Relaxed structures from a DFT study of the Mo vacancy on Mo/Si-terminated A15 Mo3Si(211)

They can include metastable forms and reference structures, such as a clean host or a free molecule. Learned potentials proposed many of the starting structures, and made any amorphous part.

A slab (Mo59Si20), relaxed in r2SCAN with the first 32 atoms held:
79
Lattice="6.9069 -8.4592 0 6.9069 8.4592 0 0 0 24" pbc="T T F"
Mo 4.317 -3.525 6.5
Mo 2.59 0.705 6.5
Mo 9.497 0.705 6.5
Mo 4.317 4.934 6.5
Si 6.907 -7.049 6.998
Mo 8.634 -4.934 6.998
Si 6.907 -2.82 6.998
Mo 5.18 -0.705 6.998
Mo 12.087 -0.705 6.998
Si 6.907 1.41 6.998
Mo 8.634 3.525 6.998
Si 6.907 5.639 6.998
Mo 2.59 -2.115 7.497
Mo 9.497 -2.115 7.497
Mo 4.317 2.115 7.497
Mo 11.224 2.115 7.497
Mo 6.044 -4.934 8.494
Mo 0.863 -0.705 8.494
Mo 7.77 -0.705 8.494
Mo 6.043 3.525 8.494
Si 3.453 -4.23 8.992
Mo 5.18 -2.115 8.992
Si 3.454 0 8.992
Si 10.36 0 8.992
Mo 1.727 2.115 8.992
Mo 8.634 2.115 8.992
Si 3.454 4.23 8.992
Mo 5.18 6.344 8.992
Mo 7.77 -3.525 9.491
Mo 6.043 0.705 9.491
Mo 12.95 0.705 9.491
Mo 7.77 4.934 9.491
Mo 2.584 -2.107 10.474
Mo 9.493 -2.1 10.464
Mo 4.313 2.119 10.482
Mo 11.23 2.131 10.473
Si 6.938 -5.648 10.983
Mo 5.189 -3.548 10.998
Si 6.887 -1.418 10.986
Mo 1.746 0.681 11.011
Mo 8.644 0.693 10.989
Si 6.927 2.812 10.978
Mo 5.169 4.922 10.98
Si 6.911 7.056 11
Mo 9.488 -4.927 11.5
Mo 4.306 -0.696 11.488
Mo 11.224 -0.702 11.488
Mo 9.501 3.514 11.505
Mo 12.998 0.719 12.443
Mo 7.73 -3.512 12.474
Mo 6.077 0.719 12.456
Mo 7.73 4.939 12.46
Si 3.441 -2.821 12.939
Si 10.344 -2.8 12.927
Mo 5.237 -4.995 13.019
Mo 8.59 -0.773 12.992
Si 3.425 1.417 13.01
Si 10.39 1.413 12.955
Mo 5.224 3.462 12.966
Mo 1.717 -0.766 13.075
Mo 7.816 -6.326 13.497
Mo 5.927 -2.082 13.506
Mo 7.834 2.095 13.504
Mo 5.978 6.347 13.473
Mo 9.646 -4.791 14.424
Mo 4.196 -0.577 14.401
Mo 11.077 -0.598 14.446
Mo 9.639 3.627 14.449
Si 13.709 -0.024 14.832
Si 6.844 -0.074 14.927
Mo 5.151 1.986 14.866
Si 6.939 4.161 14.905
Mo 8.692 6.141 14.917
Si 7.017 -4.283 14.959
Mo 8.65 -2.177 14.955
Mo 12.047 2.035 14.971
Mo 4.455 5.066 15.226
Mo 4.506 -3.46 15.253
Mo 9.338 0.821 15.256

A slab (Mo59Si20), relaxed in r2SCAN with the first 32 atoms held:
79
Lattice="6.9069 -8.4592 0 6.9069 8.4592 0 0 0 24" pbc="T T F"
Mo 4.317 -3.525 6.5
Mo 2.59 0.705 6.5
Mo 9.497 0.705 6.5
Mo 4.317 4.934 6.5
Si 6.907 -7.049 6.998
Mo 8.634 -4.934 6.998
Si 6.907 -2.82 6.998
Mo 5.18 -0.705 6.998
Mo 12.087 -0.705 6.998
Si 6.907 1.41 6.998
Mo 8.634 3.525 6.998
Si 6.907 5.639 6.998
Mo 2.59 -2.115 7.497
Mo 9.497 -2.115 7.497
Mo 4.317 2.115 7.497
Mo 11.224 2.115 7.497
Mo 6.044 -4.934 8.494
Mo 0.863 -0.705 8.494
Mo 7.77 -0.705 8.494
Mo 6.043 3.525 8.494
Si 3.453 -4.23 8.992
Mo 5.18 -2.115 8.992
Si 3.454 0 8.992
Si 10.36 0 8.992
Mo 1.727 2.115 8.992
Mo 8.634 2.115 8.992
Si 3.454 4.23 8.992
Mo 5.18 6.344 8.992
Mo 7.77 -3.525 9.491
Mo 6.043 0.705 9.491
Mo 12.95 0.705 9.491
Mo 7.77 4.934 9.491
Mo 2.591 -2.096 10.466
Mo 9.499 -2.105 10.462
Mo 4.307 2.117 10.475
Mo 11.229 2.13 10.471
Si 6.923 -5.64 10.982
Mo 5.169 -3.532 10.992
Si 6.889 -1.409 10.988
Mo 1.739 0.696 10.996
Mo 8.643 0.689 10.984
Si 6.905 2.829 10.983
Mo 5.178 4.872 11.045
Si 6.883 7.045 10.972
Mo 9.493 -4.939 11.495
Mo 4.307 -0.693 11.5
Mo 11.228 -0.704 11.491
Mo 9.501 3.53 11.488
Mo 7.748 4.969 12.431
Mo 7.72 -3.508 12.46
Mo 6.085 0.731 12.453
Mo 12.987 0.732 12.454
Si 3.425 -2.804 12.948
Si 10.351 -2.818 12.927
Si 10.381 1.421 12.946
Mo 5.218 -4.989 12.998
Mo 1.665 -0.751 12.992
Mo 8.612 -0.781 12.971
Si 3.5 1.435 13.004
Mo 5.228 3.423 13.103
Mo 7.841 2.125 13.441
Mo 7.842 -6.337 13.489
Mo 5.958 -2.111 13.494
Mo 5.975 6.376 13.481
Mo 9.63 -4.792 14.425
Mo 11.052 -0.584 14.449
Mo 9.632 3.64 14.443
Mo 4.109 -0.61 14.459
Si 6.89 -0.084 14.845
Si 7.033 4.246 14.843
Si 6.955 -4.281 14.932
Mo 8.649 -2.226 14.927
Si 13.696 -0.037 14.918
Mo 12.033 2.056 14.956
Mo 8.675 6.291 14.97
Mo 9.313 0.839 15.236
Mo 4.501 5.067 15.192
Mo 4.461 -3.398 15.251
Mo 2.331 0.726 15.269

A slab (Mo59Si20), relaxed in r2SCAN with the first 32 atoms held:
79
Lattice="6.9069 -8.4592 0 6.9069 8.4592 0 0 0 24" pbc="T T F"
Mo 4.317 -3.525 6.5
Mo 2.59 0.705 6.5
Mo 9.497 0.705 6.5
Mo 4.317 4.934 6.5
Si 6.907 -7.049 6.998
Mo 8.634 -4.934 6.998
Si 6.907 -2.82 6.998
Mo 5.18 -0.705 6.998
Mo 12.087 -0.705 6.998
Si 6.907 1.41 6.998
Mo 8.634 3.525 6.998
Si 6.907 5.639 6.998
Mo 2.59 -2.115 7.497
Mo 9.497 -2.115 7.497
Mo 4.317 2.115 7.497
Mo 11.224 2.115 7.497
Mo 6.044 -4.934 8.494
Mo 0.863 -0.705 8.494
Mo 7.77 -0.705 8.494
Mo 6.043 3.525 8.494
Si 3.453 -4.23 8.992
Mo 5.18 -2.115 8.992
Si 3.454 0 8.992
Si 10.36 0 8.992
Mo 1.727 2.115 8.992
Mo 8.634 2.115 8.992
Si 3.454 4.23 8.992
Mo 5.18 6.344 8.992
Mo 7.77 -3.525 9.491
Mo 6.043 0.705 9.491
Mo 12.95 0.705 9.491
Mo 7.77 4.934 9.491
Mo 2.583 -2.101 10.475
Mo 9.498 -2.104 10.47
Mo 4.329 2.12 10.477
Mo 11.222 2.121 10.471
Si 6.913 -5.651 10.987
Mo 5.165 -3.541 10.984
Si 6.89 -1.418 10.98
Mo 1.745 0.69 10.993
Mo 8.644 0.684 10.989
Si 6.911 2.817 10.999
Mo 5.174 4.923 10.986
Si 6.889 7.051 10.995
Mo 9.476 -4.959 11.456
Mo 4.308 -0.701 11.499
Mo 11.224 -0.719 11.529
Mo 9.488 3.515 11.499
Mo 7.725 -3.541 12.451
Mo 6.077 0.711 12.46
Mo 13.032 0.753 12.483
Mo 7.726 4.946 12.464
Si 10.29 -2.899 12.92
Si 3.425 -2.827 12.944
Si 10.375 1.401 12.95
Mo 5.196 -5.011 12.985
Mo 8.584 -0.789 12.994
Mo 1.693 -0.747 13.008
Si 3.475 1.468 12.981
Mo 5.175 3.498 13.05
Mo 5.949 -2.139 13.476
Mo 7.818 2.115 13.505
Mo 5.963 6.334 13.539
Mo 7.925 -6.32 13.551
Mo 4.19 -0.592 14.433
Mo 11.051 -0.631 14.454
Mo 9.649 3.621 14.459
Si 6.89 -4.279 14.871
Mo 8.744 -2.327 14.873
Si 6.863 -0.125 14.914
Si 13.725 -0.031 14.913
Mo 5.304 1.974 14.92
Si 7.008 4.199 14.943
Mo 1.794 -2.181 14.959
Mo 12.044 2.04 14.959
Mo 4.438 4.968 15.098
Mo 2.442 0.818 15.221
Mo 9.333 0.813 15.239
Mo 4.444 -3.365 15.274

A slab (Mo59Si20), relaxed in r2SCAN with the first 32 atoms held:
79
Lattice="6.9069 -8.4592 0 6.9069 8.4592 0 0 0 24" pbc="T T F"
Mo 4.317 -3.525 6.5
Mo 2.59 0.705 6.5
Mo 9.497 0.705 6.5
Mo 4.317 4.934 6.5
Si 6.907 -7.049 6.998
Mo 8.634 -4.934 6.998
Si 6.907 -2.82 6.998
Mo 5.18 -0.705 6.998
Mo 12.087 -0.705 6.998
Si 6.907 1.41 6.998
Mo 8.634 3.525 6.998
Si 6.907 5.639 6.998
Mo 2.59 -2.115 7.497
Mo 9.497 -2.115 7.497
Mo 4.317 2.115 7.497
Mo 11.224 2.115 7.497
Mo 6.044 -4.934 8.494
Mo 0.863 -0.705 8.494
Mo 7.77 -0.705 8.494
Mo 6.043 3.525 8.494
Si 3.453 -4.23 8.992
Mo 5.18 -2.115 8.992
Si 3.454 0 8.992
Si 10.36 0 8.992
Mo 1.727 2.115 8.992
Mo 8.634 2.115 8.992
Si 3.454 4.23 8.992
Mo 5.18 6.344 8.992
Mo 7.77 -3.525 9.491
Mo 6.043 0.705 9.491
Mo 12.95 0.705 9.491
Mo 7.77 4.934 9.491
Mo 2.578 -2.11 10.477
Mo 9.499 -2.108 10.471
Mo 4.315 2.126 10.47
Mo 11.231 2.129 10.475
Si 6.925 -5.637 10.995
Mo 5.162 -3.539 10.993
Si 6.901 -1.421 10.987
Mo 1.733 0.693 10.985
Mo 8.649 0.689 10.984
Si 6.923 2.811 10.98
Mo 5.17 4.913 10.989
Si 6.903 7.046 10.999
Mo 9.496 -4.949 11.529
Mo 4.338 -0.729 11.456
Mo 11.232 -0.714 11.499
Mo 9.506 3.529 11.499
Mo 7.689 -3.477 12.483
Mo 6.088 0.688 12.451
Mo 12.995 0.717 12.464
Mo 7.737 4.941 12.46
Si 10.345 -2.828 12.949
Si 3.523 1.331 12.918
Si 10.389 1.403 12.944
Mo 5.214 -4.977 13.008
Si 3.432 -2.763 12.981
Mo 8.617 -0.782 12.985
Mo 5.23 3.44 12.994
Mo 1.732 -0.732 13.05
Mo 7.851 -6.355 13.54
Mo 7.864 2.091 13.475
Mo 5.996 6.344 13.505
Mo 5.888 -2.09 13.551
Mo 9.623 3.637 14.433
Mo 9.67 -4.861 14.454
Mo 11.071 -0.608 14.459
Si 6.996 -4.26 14.912
Si 6.925 -0.049 14.871
Si 13.713 -0.03 14.943
Mo 5.067 1.899 14.872
Si 6.951 4.106 14.914
Mo 8.513 6.204 14.921
Mo 8.677 -2.189 14.959
Mo 12.02 2.05 14.959
Mo 2.471 0.733 15.097
Mo 4.465 -3.41 15.221
Mo 4.481 5.044 15.239
Mo 9.37 0.864 15.274
